Relaxed crystal structures

Rb2FeBr4 (P-1), relaxed in r2SCAN+U:
{"group": "P-1", "cell": {"a": 7.37, "b": 7.62, "c": 9.721, "alpha": 89.45, "beta": 70.29, "gamma": 89.44}, "sites": [["Rb", "2i", 0.2012, 0.2427, 0.4575], ["Rb", "2i", 0.2865, 0.2529, 0.9223], ["Fe", "2i", 0.2159, 0.7494, 0.7093], ["Br", "2i", 0.005, 0.5025, 0.2339], ["Br", "2i", 0.0068, 0.9973, 0.2246], ["Br", "2i", 0.3786, 0.7511, 0.4421], ["Br", "2i", 0.4184, 0.752, 0.8636]]}

FeThI5Br (P-1), relaxed in r2SCAN+U:
{"group": "P-1", "cell": {"a": 8.571, "b": 8.703, "c": 10.874, "alpha": 78.84, "beta": 77, "gamma": 73.25}, "sites": [["Fe", "2i", 0.2313, 0.2546, 0.7402], ["Th", "1a", 0, 0, 0], ["Th", "1h", 0.5, 0.5, 0.5], ["I", "2i", 0.0916, 0.656, 0.1622], ["I", "2i", 0.1144, 0.1475, 0.1777], ["I", "2i", 0.2582, 0.2906, 0.4875], ["I", "2i", 0.3566, 0.9459, 0.83], ["I", "2i", 0.391, 0.4433, 0.8008], ["Br", "2i", 0.2496, 0.7781, 0.4856]]}

FeThI5Br (P1), relaxed in r2SCAN+U:
{"group": "P1", "cell": {"a": 7.63, "b": 7.58, "c": 7.569, "alpha": 78.77, "beta": 68.57, "gamma": 59.25}, "sites": [["Th", "1a", 0, 0, 0], ["Fe", "1a", 0.2071, 0.338, 0.384], ["I", "1a", 0.2321, 0.0103, 0.274], ["I", "1a", 0.5758, 0.3475, 0.2833], ["I", "1a", 0.8903, 0.6814, 0.2906], ["I", "1a", 0.0737, 0.3601, 0.768], ["I", "1a", 0.7328, 0.0254, 0.7878], ["Br", "1a", 0.3816, 0.6997, 0.7966]]}

Rb2FeI3Br (P21), relaxed in r2SCAN+U:
{"group": "P2_1", "cell": {"a": 8.368, "b": 8.35, "c": 9.825, "beta": 99.96}, "sites": [["Rb", "2a", 0.6859, 0.5, 0.8197], ["Rb", "2a", 0.7792, 0.4792, 0.3656], ["Fe", "2a", 0.766, 0.0059, 0.7474], ["Br", "2a", 0.8956, 0.2312, 0.6456], ["I", "2a", 0.6077, 0.825, 0.5395], ["I", "2a", 0.9927, 0.8218, 0.8935], ["I", "2a", 0.5529, 0.0996, 0.9054]]}

Rb2FeI3Br (P2), relaxed in r2SCAN+U:
{"group": "P2", "cell": {"a": 8.337, "b": 10.694, "c": 8.289, "beta": 86.61}, "sites": [["Fe", "1a", 0, 0, 0], ["Fe", "1d", 0.5, 0.5106, 0.5], ["Rb", "1c", 0.5, 0.1133, 0], ["Rb", "1c", 0.5, 0.6509, 0], ["Rb", "1b", 0, 0.8957, 0.5], ["Rb", "1b", 0, 0.3934, 0.5], ["Br", "2e", 0.218, 0.8834, 0.1231], ["I", "2e", 0.8556, 0.1405, 0.235], ["I", "2e", 0.7375, 0.6481, 0.3583], ["I", "2e", 0.6226, 0.38, 0.738]]}

Rb2FeI2Br2 (P2), relaxed in r2SCAN+U:
{"group": "P2", "cell": {"a": 8.094, "b": 10.641, "c": 8.203, "beta": 90.05}, "sites": [["Rb", "1a", 0, 0, 0], ["Rb", "1a", 0, 0.4595, 0], ["Rb", "1d", 0.5, 0.2056, 0.5], ["Rb", "1d", 0.5, 0.7446, 0.5], ["Fe", "1b", 0, 0.6029, 0.5], ["Fe", "1c", 0.5, 0.1019, 0], ["I", "2e", 0.1283, 0.7357, 0.2546], ["I", "2e", 0.2453, 0.4693, 0.6325], ["Br", "2e", 0.2784, 0.2248, 0.135], ["Br", "2e", 0.3691, 0.9802, 0.7769]]}

Rb2FeI2Br2 (P21212), relaxed in r2SCAN+U:
{"group": "P2_12_12", "cell": {"a": 8.092, "b": 8.2, "c": 10.454}, "sites": [["Fe", "2a", 0, 0, 0.2451], ["Rb", "2b", 0, 0.5, 0.3401], ["Rb", "2b", 0, 0.5, 0.8806], ["Br", "4c", 0.1257, 0.2141, 0.1085], ["I", "4c", 0.237, 0.8672, 0.3884]]}
